Relaxed structures from a DFT study of cyclo[CCCH2CH2CCCH2CH] adsorbed on Ir(111)

They can include metastable forms and reference structures, such as a clean host or a free molecule. Learned potentials proposed many of the starting structures, and made any amorphous part.

A slab (C8H7Ir96), relaxed in rev-vdW-DF2 with the first 64 atoms held:
111
Lattice="10.9144 0 0 -5.4572 9.4522 0 0 0 27.5" pbc="T T F"
Ir 1.364 0.788 6
Ir 4.093 0.788 6
Ir 6.822 0.788 6
Ir 9.55 0.788 6
Ir 0 3.151 6
Ir 2.729 3.151 6
Ir 5.457 3.151 6
Ir 8.186 3.151 6
Ir -1.364 5.514 6
Ir 1.364 5.514 6
Ir 4.093 5.514 6
Ir 6.822 5.514 6
Ir -2.729 7.877 6
Ir 0 7.877 6
Ir 2.729 7.877 6
Ir 5.457 7.877 6
Ir 0 0 8.228
Ir 2.729 0 8.228
Ir 5.457 0 8.228
Ir 8.186 0 8.228
Ir -1.364 2.363 8.228
Ir 1.364 2.363 8.228
Ir 4.093 2.363 8.228
Ir 6.822 2.363 8.228
Ir -2.729 4.726 8.228
Ir 0 4.726 8.228
Ir 2.729 4.726 8.228
Ir 5.457 4.726 8.228
Ir -4.093 7.089 8.228
Ir -1.364 7.089 8.228
Ir 1.364 7.089 8.228
Ir 4.093 7.089 8.228
Ir 0 1.575 10.456
Ir 2.729 1.575 10.456
Ir 5.457 1.575 10.456
Ir 8.186 1.575 10.456
Ir -1.364 3.938 10.456
Ir 1.364 3.938 10.456
Ir 4.093 3.938 10.456
Ir 6.822 3.938 10.456
Ir -2.729 6.301 10.456
Ir 0 6.301 10.456
Ir 2.729 6.301 10.456
Ir 5.457 6.301 10.456
Ir -4.093 8.665 10.456
Ir -1.364 8.665 10.456
Ir 1.364 8.665 10.456
Ir 4.093 8.665 10.456
Ir 1.364 0.788 12.684
Ir 4.093 0.788 12.684
Ir 6.822 0.788 12.684
Ir 9.55 0.788 12.684
Ir 0 3.151 12.684
Ir 2.729 3.151 12.684
Ir 5.457 3.151 12.684
Ir 8.186 3.151 12.684
Ir -1.364 5.514 12.684
Ir 1.364 5.514 12.684
Ir 4.093 5.514 12.684
Ir 6.822 5.514 12.684
Ir -2.729 7.877 12.684
Ir 0 7.877 12.684
Ir 2.729 7.877 12.684
Ir 5.457 7.877 12.684
Ir 0.013 0.007 14.905
Ir 2.732 0.007 14.901
Ir 5.47 0.002 14.902
Ir 8.22 0.008 14.932
Ir 1.364 2.347 14.917
Ir 4.083 2.344 14.915
Ir 6.828 2.357 14.905
Ir 9.549 2.362 14.908
Ir -0.004 4.713 14.905
Ir 2.736 4.722 14.892
Ir 5.47 4.715 14.893
Ir 8.19 4.714 14.899
Ir -1.358 7.088 14.892
Ir 1.376 7.097 14.893
Ir 4.11 7.104 14.898
Ir 6.824 7.082 14.887
Ir 5.447 1.567 17.088
Ir 4.108 3.931 17.076
Ir 6.816 3.939 17.077
Ir 1.429 4.013 17.051
Ir -2.713 6.291 17.073
Ir 0.025 6.322 17.073
Ir 2.752 6.309 17.069
Ir 5.469 6.26 17.066
Ir -4.007 8.592 17.112
Ir 1.375 8.649 17.09
Ir -1.318 8.653 17.085
Ir 8.144 1.569 17.166
Ir -1.36 4.001 17.174
Ir 4.118 8.588 17.197
Ir -0.016 1.639 17.252
Ir 2.736 1.566 17.263
C 0.695 0.095 18.694
C 9.275 1.725 18.831
C -0.875 2.918 18.834
C 1.411 1.325 18.853
C 4.861 9.008 19.203
H 0.58 4.256 19.655
C 9.404 0.605 19.842
H 4.949 8.064 19.76
C 0.131 3.284 19.914
H 8.418 0.161 20.043
C 1.265 2.223 20.077
H 2.215 2.744 20.264
H 9.81 0.974 20.804
H 1.073 1.578 20.95
H -0.4 3.428 20.873

A slab (C8H7Ir96), relaxed in rev-vdW-DF2 with the first 64 atoms held:
111
Lattice="10.9144 0 0 -5.4572 9.4522 0 0 0 27.5" pbc="T T F"
Ir 1.364 0.788 6
Ir 4.093 0.788 6
Ir 6.822 0.788 6
Ir 9.55 0.788 6
Ir 0 3.151 6
Ir 2.729 3.151 6
Ir 5.457 3.151 6
Ir 8.186 3.151 6
Ir -1.364 5.514 6
Ir 1.364 5.514 6
Ir 4.093 5.514 6
Ir 6.822 5.514 6
Ir -2.729 7.877 6
Ir 0 7.877 6
Ir 2.729 7.877 6
Ir 5.457 7.877 6
Ir 0 0 8.228
Ir 2.729 0 8.228
Ir 5.457 0 8.228
Ir 8.186 0 8.228
Ir -1.364 2.363 8.228
Ir 1.364 2.363 8.228
Ir 4.093 2.363 8.228
Ir 6.822 2.363 8.228
Ir -2.729 4.726 8.228
Ir 0 4.726 8.228
Ir 2.729 4.726 8.228
Ir 5.457 4.726 8.228
Ir -4.093 7.089 8.228
Ir -1.364 7.089 8.228
Ir 1.364 7.089 8.228
Ir 4.093 7.089 8.228
Ir 0 1.575 10.456
Ir 2.729 1.575 10.456
Ir 5.457 1.575 10.456
Ir 8.186 1.575 10.456
Ir -1.364 3.938 10.456
Ir 1.364 3.938 10.456
Ir 4.093 3.938 10.456
Ir 6.822 3.938 10.456
Ir -2.729 6.301 10.456
Ir 0 6.301 10.456
Ir 2.729 6.301 10.456
Ir 5.457 6.301 10.456
Ir -4.093 8.665 10.456
Ir -1.364 8.665 10.456
Ir 1.364 8.665 10.456
Ir 4.093 8.665 10.456
Ir 1.364 0.788 12.684
Ir 4.093 0.788 12.684
Ir 6.822 0.788 12.684
Ir 9.55 0.788 12.684
Ir 0 3.151 12.684
Ir 2.729 3.151 12.684
Ir 5.457 3.151 12.684
Ir 8.186 3.151 12.684
Ir -1.364 5.514 12.684
Ir 1.364 5.514 12.684
Ir 4.093 5.514 12.684
Ir 6.822 5.514 12.684
Ir -2.729 7.877 12.684
Ir 0 7.877 12.684
Ir 2.729 7.877 12.684
Ir 5.457 7.877 12.684
Ir 0.012 0.013 14.889
Ir 2.743 0.02 14.898
Ir 5.455 0.01 14.89
Ir 8.186 0.011 14.89
Ir -1.363 2.369 14.908
Ir 1.382 2.373 14.912
Ir 4.096 2.364 14.915
Ir 6.815 2.37 14.905
Ir 0.008 4.718 14.918
Ir 2.727 4.71 14.909
Ir 5.451 4.699 14.937
Ir 8.174 4.714 14.919
Ir -4.082 7.09 14.885
Ir -1.362 7.088 14.891
Ir 1.365 7.087 14.892
Ir 4.099 7.087 14.886
Ir -0.026 1.571 17.083
Ir 8.231 1.568 17.085
Ir -1.358 3.946 17.085
Ir -2.717 6.316 17.077
Ir -0.001 6.316 17.078
Ir 2.716 6.383 17.05
Ir 5.492 6.38 17.054
Ir -1.353 8.646 17.069
Ir -4.075 8.669 17.067
Ir 1.371 8.663 17.064
Ir 4.11 8.68 17.074
Ir 2.685 1.5 17.223
Ir 5.526 1.514 17.156
Ir 1.356 3.969 17.205
Ir 6.839 3.984 17.236
Ir 4.109 4.058 17.263
C 2.642 3.654 18.837
C 5.572 3.609 18.874
C 5.44 2.21 18.966
C 2.811 2.257 19.006
C 3.506 4.722 19.286
H 3.063 5.722 19.404
C 4.901 4.514 19.905
H 5.17 0.393 20.05
H 5.397 5.495 19.966
C 4.923 1.457 20.151
C 3.346 1.613 20.247
H 2.909 0.613 20.376
H 4.88 4.079 20.922
H 5.374 1.837 21.084
H 3.089 2.228 21.125
